Relaxed structures: Cmc21 Ca3Ti2O7(100) on I-42m Ag2ZnSnS4(001)

1 cell of Ca3Ti2O7(100) on 1 of Ag2ZnSnS4(001), with [010] along [100]; the film is strained by +0.9% and +0.3% in the plane and −0.4% along its normal. The learned potential PET-MAD placed the film on the substrate, for up to three pairs of terminations. DFT then relaxed up to 6 Å on each side of the interface, with the rest of the substrate held and the rest of the film rigid, and the same atoms of each slab alone.

The interface (8 Ag, 12 Ca, 28 O, 16 S, 4 Sn, 8 Ti and 4 Zn atoms), relaxed in r2SCAN+rVV10:
80
Lattice="5.4507 0 0 0 5.4507 0 0 0 56" pbc="T T F"
Ag 2.716 0.005 7.245
S 1.13 1.625 7.656
S 4.308 3.839 7.652
Zn 2.724 2.728 9.043
Sn 5.448 0.004 9.102
S 4.025 1.396 10.491
S 1.421 4.066 10.491
Ag 2.725 0 12.132
Ag 0 2.725 12.132
S 1.328 1.328 13.772
S 4.122 4.122 13.772
Zn 0 0 15.17
Sn 2.725 2.725 15.17
S 4.122 1.328 16.569
S 1.328 4.122 16.569
Ag 2.725 0 18.208
Ag 0 2.725 18.208
S 1.397 1.397 19.848
S 4.054 4.054 19.848
Sn 0 0 21.246
Zn 2.725 2.725 21.246
S 4.054 1.397 22.645
S 1.397 4.054 22.645
Ag 2.725 0 24.284
Ag 0 2.725 24.284
S 1.323 1.344 25.942
S 4.127 4.115 25.9
Sn 2.748 2.75 27.33
Zn 5.426 5.434 27.322
S 3.934 1.165 28.734
S 1.372 4.188 28.718
Ag 0.611 1.974 29.671
O 1.47 1.327 31.535
O 3.454 4.033 31.594
Ca 3.694 1.713 31.737
Ca 1.202 4.477 31.719
O 4.943 0.355 33.158
O 5.45 3.079 33.164
Ti 3.817 4.256 33.388
Ti 1.073 1.544 33.458
O 2.679 2.576 33.734
O 2.229 5.325 33.707
O 0.685 1.55 35.339
Ca 1.098 4.032 35.349
Ca 3.788 1.27 35.353
O 4.216 4.279 35.354
O 2.658 2.617 36.964
O 2.263 5.346 36.964
Ti 1.081 1.529 37.269
Ti 3.799 4.242 37.264
O 4.986 0.296 37.514
O 5.394 3.03 37.51
Ca 3.755 1.676 38.96
Ca 1.141 4.424 38.964
O 1.457 1.363 39.163
O 3.46 4.078 39.159
O 4.183 1.362 41.179
O 0.735 4.08 41.182
Ca 1.028 1.677 41.382
Ca 3.865 4.423 41.378
O 2.26 0.298 42.83
O 2.666 3.03 42.83
Ti 3.803 1.528 43.073
Ti 1.072 4.24 43.078
O 5.382 2.619 43.379
O 4.99 5.349 43.378
Ca 1.08 1.296 44.975
O 3.424 1.553 44.988
Ca 3.815 4.03 44.973
O 1.486 4.276 44.989
O 5.412 2.576 46.624
O 4.95 5.303 46.622
Ti 3.809 1.544 46.934
Ti 1.089 4.267 46.931
O 2.214 0.341 47.17
O 2.696 3.066 47.173
Ca 0.974 1.737 48.552
Ca 3.929 4.465 48.555
O 4.18 1.325 48.775
O 0.73 4.054 48.775

The strained slab of Cmc21 Ca3Ti2O7(100) alone (12 Ca, 28 O and 8 Ti atoms), relaxed in r2SCAN+rVV10:
48
Lattice="5.4507 0 0 0 5.4507 0 0 0 30.24" pbc="T T F"
O 1.452 1.325 6.514
O 3.436 4.051 6.514
Ca 3.693 1.739 6.734
Ca 1.194 4.465 6.734
O 4.921 0.35 8.115
O 5.418 3.076 8.114
Ti 1.078 1.544 8.357
Ti 3.808 4.268 8.357
O 2.678 2.572 8.672
O 2.21 5.298 8.674
Ca 3.793 1.283 10.315
O 0.684 1.551 10.297
Ca 1.086 4.017 10.317
O 4.204 4.276 10.296
O 2.647 2.615 11.913
O 2.252 5.344 11.913
Ti 1.069 1.527 12.218
Ti 3.788 4.24 12.213
O 4.975 0.294 12.462
O 5.383 3.028 12.459
Ca 3.744 1.674 13.908
Ca 1.13 4.421 13.913
O 1.445 1.36 14.112
O 3.449 4.076 14.108
O 4.171 1.359 16.128
O 0.723 4.078 16.131
Ca 1.017 1.675 16.331
Ca 3.854 4.421 16.327
O 2.248 0.296 17.779
O 2.655 3.028 17.778
Ti 3.792 1.526 18.022
Ti 1.06 4.238 18.027
O 5.371 2.617 18.327
O 4.978 5.346 18.327
Ca 1.069 1.294 19.923
O 3.413 1.551 19.937
Ca 3.804 4.028 19.921
O 1.475 4.274 19.938
O 5.4 2.574 21.573
O 4.938 5.301 21.571
Ti 3.797 1.542 21.883
Ti 1.077 4.265 21.88
O 2.203 0.339 22.118
O 2.685 3.064 22.121
Ca 0.963 1.735 23.501
Ca 3.918 4.463 23.504
O 4.169 1.323 23.723
O 0.718 4.052 23.724
